Relaxed point defects in Mg2Ni3Ge (R-3m)

Each is one defect in a periodic cell, named by the atoms that it adds and removes. Nearby atoms may have rearranged, and its site needn't be the most stable one. Unless it was free, the lattice is the bulk crystal's, which may come from another functional.

One interstitial C atom (CGe8Mg16Ni24), relaxed in r2SCAN with the lattice free:
49
Lattice="-4.9802 2.8753 7.6274 -4.9802 -2.8753 -7.6274 0 -5.7507 7.6274" pbc="T T T"
Ni -4.96 -4.291 -5.706
Ge -4.973 -5.733 -3.809
Mg -4.971 -2.863 -3.345
Ni -6.199 -5.025 -1.862
Ni -7.457 -2.847 -1.862
C -2.476 -1.423 -1.101
Mg -4.93 -2.84 -0.458
Ge -7.457 -4.299 0.011
Mg -4.97 -5.735 0.467
Mg -7.457 -1.427 0.467
Mg -2.476 -1.423 0.957
Ni -6.201 -7.891 1.921
Ni -7.457 -5.737 1.908
Ni -8.702 -3.58 1.908
Ni -6.211 -3.58 1.908
Ni -3.718 -3.59 1.921
Ni -1.235 -3.59 1.921
Ni -4.973 -1.415 1.921
Mg -5.001 -5.716 3.275
Mg -7.457 -1.463 3.275
Mg -2.476 -1.423 3.565
Ge -7.457 -7.182 3.818
Ge -4.96 -2.857 3.818
Mg -7.457 -4.299 4.293
Mg -2.476 -4.294 4.283
Mg -4.962 0.012 4.283
Ni -3.779 -6.422 5.575
Ni -7.457 -0.052 5.575
Ni -8.699 -6.449 5.72
Ni -6.215 -6.449 5.72
Ni -9.94 -4.299 5.72
Ni -4.973 -4.299 5.72
Ni -8.698 -2.148 5.72
Ni -6.215 -2.148 5.72
Ni -3.734 -2.149 5.765
Mg -7.457 -4.299 7.124
Mg -2.476 -4.341 7.17
Mg -5.003 0.035 7.17
Ge -9.925 -5.724 7.639
Ge -4.988 -5.724 7.639
Ge -7.457 -1.449 7.639
Mg -4.963 -2.859 8.094
Ni -8.697 -5.015 9.503
Ni -6.216 -5.015 9.503
Ni -3.732 -5.016 9.549
Ni -7.457 -2.867 9.503
Mg -4.932 -2.841 10.902
Ge -7.457 -4.299 11.332
Ni -6.154 -3.547 13.202
